Relaxed point defects in SiAlAsO6 (P42nm)

Each is one defect in a periodic cell, named by the atoms that it adds and removes. Nearby atoms may have rearranged, and its site needn't be the most stable one. Unless it was free, the lattice is the bulk crystal's, which may come from another functional.

One interstitial F atom (Al12As12FO72Si12, charge -1), loosely relaxed in r2SCAN:
109
Lattice="-4.2974 8.5949 0 -4.2974 -4.2974 -8.2971 -4.2974 -4.2974 8.2971" pbc="T T T"
O -5.149 -3.476 -6.995
O -7.918 3.309 -7.026
As -6.451 2.118 -6.927
Al -8.541 4.327 -5.566
O -5.658 -5.63 -5.513
O -5.651 -1.339 -5.511
O -7.291 1.317 -5.509
O -3.263 -2.625 -5.436
Si -6.433 2.092 -4.15
O -7.709 3.447 -4.151
O -5.201 -3.472 -4.129
Si -6.449 -2.159 -4.148
Si -2.213 -2.094 -4.135
O -7.745 -0.865 -4.14
O -3.415 -0.769 -4.079
O -5.194 0.793 -4.093
O -9.473 0.858 -4.146
As -4.311 -4.304 -2.796
O -7.302 -2.984 -2.832
O -3.025 -2.962 -2.825
O -9.923 -1.307 -2.838
O -5.611 -1.338 -2.827
As -8.608 0.002 -2.801
As -4.307 0.01 -2.761
O -7.294 1.317 -2.835
O -3.009 1.357 -2.825
O -9.914 2.974 -2.838
O -5.605 2.973 -2.844
Al -6.457 -6.443 -1.393
O -7.808 -5.112 -1.38
O -9.413 -3.477 -1.371
O -5.12 -3.485 -1.377
Al -6.454 -2.15 -1.404
Al -2.179 -2.158 -1.399
O -7.796 -0.812 -1.385
O -3.505 -0.806 -1.354
O -9.398 0.825 -1.396
O -5.101 0.822 -1.364
Al -6.426 2.177 -1.416
O -7.795 3.489 -1.375
O -3.499 3.497 -1.377
O -5.125 5.111 -1.374
O -7.188 1.253 -0.051
O -9.891 -5.598 0.002
O -5.651 -5.517 -0.016
Si -8.599 -4.301 -0.009
Si -4.338 -4.304 -0.008
O -7.327 -2.989 0.001
O -3.036 -3.014 0.016
O -5.6 -1.276 0.013
O -1.351 -1.277 -0.012
O -9.911 -1.238 0.038
Si -4.308 0.004 0.009
Si -0.036 -0.035 -0.009
Si -8.548 0.053 -0.037
O -11.595 1.242 0.029
O -3.02 1.287 0.012
O -5.582 3.03 0.011
Si -4.302 4.303 -0.013
O -3.001 5.56 -0.007
O -9.142 1.137 1.138
O -7.76 -5.097 1.282
O -9.455 -3.503 1.285
O -5.154 -3.45 1.319
O -7.782 -0.815 1.301
O -3.481 -0.838 1.322
O -5.126 0.846 1.325
O -7.775 3.464 1.298
O -3.47 3.46 1.31
O -5.143 5.14 1.303
As -6.476 -2.134 1.363
As -2.161 -2.148 1.363
As -10.752 2.12 1.382
As -6.461 2.146 1.353
As -2.152 2.146 1.362
F -10.602 0.159 2.216
Al -8.601 -4.31 2.745
Al -4.316 -4.299 2.739
Al -8.748 0.028 2.688
Al -4.309 0.001 2.75
Al -4.315 4.293 2.736
O -2.974 -2.963 2.781
O -7.28 -2.947 2.782
O -9.758 -1.638 2.826
O -5.656 -1.331 2.782
O -7.262 1.339 2.782
O -2.967 1.337 2.782
O -9.936 2.942 2.795
O -5.652 2.967 2.776
Si -6.485 -2.121 4.144
Si -2.16 -2.146 4.141
O -7.751 -0.82 4.141
Si -6.465 2.148 4.137
O -5.182 -3.432 4.159
O -3.452 -0.861 4.162
O -9.495 0.886 4.182
O -5.168 0.869 4.159
O -7.75 3.443 4.158
O -5.63 -5.601 5.478
As -4.319 -4.292 5.506
O -2.997 -2.983 5.464
O -5.626 -1.299 5.458
As -8.606 0.016 5.493
As -4.314 0.005 5.508
O -7.29 1.326 5.463
O -5.118 -3.482 6.928
Al -6.461 -2.138 6.893
Al -6.452 2.165 6.902
O -7.81 3.481 6.921

One interstitial F atom (Al12As12FO72Si12, charge +1), loosely relaxed in r2SCAN:
109
Lattice="-4.2974 8.5949 0 -4.2974 -4.2974 -8.2971 -4.2974 -4.2974 8.2971" pbc="T T T"
O -5.175 -3.463 -7.019
O -7.847 3.478 -7.029
Al -4.346 -4.267 -5.56
O -5.663 -5.642 -5.527
O -5.655 -1.33 -5.523
Al -4.381 0.063 -5.522
O -7.28 1.379 -5.534
O -3.162 -2.783 -5.414
Si -6.466 -2.143 -4.157
O -7.743 -0.838 -4.151
Si -6.471 2.181 -4.166
O -7.749 3.465 -4.159
O -5.222 -3.465 -4.124
Si -2.207 -2.155 -4.1
O -3.452 -0.801 -4.116
O -9.481 0.868 -4.15
O -5.204 0.894 -4.129
As -4.331 -4.314 -2.794
O -7.308 -2.973 -2.845
O -3.033 -2.994 -2.813
O -9.918 -1.298 -2.841
O -5.607 -1.321 -2.846
As -8.609 0.018 -2.812
As -4.313 0.019 -2.782
O -7.312 1.338 -2.848
O -3.015 1.338 -2.839
O -9.915 2.963 -2.838
O -5.631 3.008 -2.847
Al -6.446 -6.44 -1.425
O -7.796 -5.07 -1.377
O -9.439 -3.466 -1.395
O -5.137 -3.53 -1.363
Al -6.429 -2.178 -1.419
Al -2.204 -2.172 -1.402
O -7.749 -0.832 -1.425
O -3.498 -0.806 -1.371
O -5.114 0.812 -1.377
Al -6.435 2.159 -1.421
Al -2.183 2.163 -1.413
O -7.822 3.455 -1.362
O -3.502 3.513 -1.378
O -5.138 5.115 -1.374
O -9.397 0.797 -1.346
F -7.644 -7.176 -0.214
Si -8.442 -0.075 -0.074
O -9.901 -5.57 -0.007
Si -8.661 -4.234 -0.048
O -7.318 -3.022 -0.002
O -3.05 -3.035 0.019
O -9.849 -1.279 0.005
O -5.562 -1.322 -0.001
O -1.359 -1.331 -0.001
Si -0.181 -0.096 -0.043
Si -4.304 -0.008 -0.01
O -7.212 1.241 -0.03
O -3.04 1.304 0.007
O -5.584 3.021 0.004
Si -8.598 4.276 -0.005
Si -4.314 4.314 -0.016
O -3.034 5.617 -0.004
O -5.675 -5.62 0.06
O -10.424 0.738 1.193
O -7.862 -5.067 1.313
O -5.153 -3.516 1.32
O -9.475 -3.434 1.3
As -10.77 -2.116 1.342
O -7.683 -0.898 1.3
O -3.466 -0.845 1.311
O -5.126 0.823 1.314
O -9.037 0.859 1.262
O -7.777 3.422 1.304
O -3.47 3.49 1.303
O -5.159 5.141 1.305
As -6.424 -2.182 1.357
As -2.188 -2.173 1.373
As -6.419 2.138 1.35
As -2.182 2.17 1.35
As -6.592 -6.196 1.506
O -9.937 -1.304 2.75
Al -4.3 -0.007 2.743
Al -4.309 4.316 2.733
O -5.637 -5.628 2.829
O -7.266 -2.969 2.779
O -2.984 -2.971 2.784
O -5.62 -1.372 2.784
Al -8.497 -0.064 2.772
O -7.217 1.321 2.783
O -2.979 1.352 2.77
O -5.639 2.968 2.772
Al -8.57 4.29 2.752
Si -6.444 -2.164 4.149
Si -2.171 -2.148 4.141
O -9.483 0.851 4.123
Si -6.443 2.149 4.141
O -5.176 -3.457 4.156
O -7.719 -0.866 4.179
O -3.436 -0.861 4.156
O -5.168 0.857 4.155
O -7.744 3.43 4.161
As -4.33 -4.307 5.503
O -3.01 -2.987 5.465
O -5.6 -1.326 5.463
As -8.615 0.021 5.506
As -4.306 0.004 5.496
O -7.305 1.331 5.455
O -9.928 2.949 5.466
O -5.232 -3.56 6.894
Al -6.463 2.176 6.885
O -7.819 3.502 6.941

One interstitial F atom (Al12As12FO72Si12, atomic moments summing to 1 μB), loosely relaxed in r2SCAN:
109
Lattice="-4.2974 8.5949 0 -4.2974 -4.2974 -8.2971 -4.2974 -4.2974 8.2971" pbc="T T T"
O -5.134 -3.485 -6.989
As -6.46 2.084 -6.964
O -7.866 3.336 -7.036
Al -8.581 4.26 -5.557
O -5.65 -5.641 -5.515
O -3.144 -2.71 -5.511
O -5.626 -1.349 -5.517
O -7.269 1.33 -5.513
Si -6.439 -2.159 -4.152
O -5.161 -3.46 -4.137
O -7.73 -0.864 -4.138
O -3.421 -0.821 -4.114
O -5.176 0.811 -4.112
O -9.452 0.862 -4.134
Si -6.445 2.083 -4.123
O -7.782 3.362 -4.104
O -5.613 2.987 -2.852
O -7.278 5.606 -2.851
O -5.632 -5.612 -2.826
O -7.281 -2.991 -2.835
O -9.905 -1.308 -2.836
O -5.603 -1.33 -2.832
As -8.596 -0.008 -2.786
As -4.296 -0.004 -2.769
O -7.273 1.285 -2.813
O -2.993 1.327 -2.833
As -8.606 4.281 -2.785
O -7.794 -5.116 -1.374
O -9.397 -3.481 -1.373
O -5.1 -3.479 -1.373
Al -6.446 -2.15 -1.403
O -7.792 -0.818 -1.367
O -3.496 -0.818 -1.363
O -9.401 0.813 -1.374
O -5.098 0.815 -1.364
Al -10.751 2.139 -1.406
Al -6.431 2.161 -1.404
O -7.783 3.488 -1.368
O -3.495 3.478 -1.372
O -5.108 5.105 -1.367
Al -6.458 6.432 -1.404
O -9.875 -5.602 0.006
O -5.6 -5.543 -0.021
Si -8.595 -4.3 -0.021
Si -4.297 -4.287 -0.007
O -7.316 -2.996 0.007
O -9.899 -1.267 0.037
O -5.588 -1.281 0.011
O -1.329 -1.284 -0.009
Si -8.571 0.028 -0.013
Si -4.298 -0.001 0.004
O -11.587 1.267 0.034
O -7.26 1.282 -0.011
O -3.009 1.28 0.011
O -5.58 3.017 0.013
Si -4.3 4.286 -0.007
O -2.999 5.546 -0.02
O -7.312 5.576 0.012
Si -4.318 8.568 -0.012
As -6.432 -6.386 1.334
O -7.744 -5.095 1.289
O -9.448 -3.508 1.287
O -5.137 -3.457 1.315
O -7.761 -0.812 1.31
O -3.47 -0.843 1.318
O -5.126 0.842 1.318
O -9.315 0.975 1.251
O -7.764 3.457 1.306
O -3.457 3.457 1.315
O -5.128 5.136 1.307
As -2.152 -2.15 1.359
As -6.455 -2.138 1.36
As -6.444 2.149 1.361
As -2.142 2.137 1.36
Al -8.595 -4.3 2.744
Al -4.289 -4.29 2.744
F -10.709 -0.016 2.651
Al -8.616 0.044 2.74
Al -4.298 -0.001 2.747
Al -4.306 4.289 2.744
O -7.267 -2.951 2.78
O -9.729 -1.622 2.789
O -5.643 -1.336 2.781
O -7.243 1.342 2.782
O -2.954 1.334 2.781
O -9.923 2.967 2.784
O -5.638 2.967 2.78
O -7.254 5.627 2.78
Si -2.151 -2.15 4.145
Si -6.454 -2.14 4.145
Si -6.444 2.149 4.145
Si -6.447 -6.387 4.171
O -5.162 -3.433 4.159
O -3.443 -0.868 4.157
O -7.732 -0.837 4.159
O -9.399 0.945 4.203
O -5.153 0.867 4.157
O -7.738 3.434 4.164
O -5.623 -5.582 5.484
As -4.298 -4.291 5.511
O -5.614 -1.308 5.462
As -8.581 0.016 5.513
As -4.298 -0.001 5.504
O -7.256 1.313 5.472
O -7.284 5.604 5.461
O -5.1 -3.48 6.93
Al -6.448 -2.151 6.893
Al -6.437 2.159 6.892
O -7.788 3.484 6.924
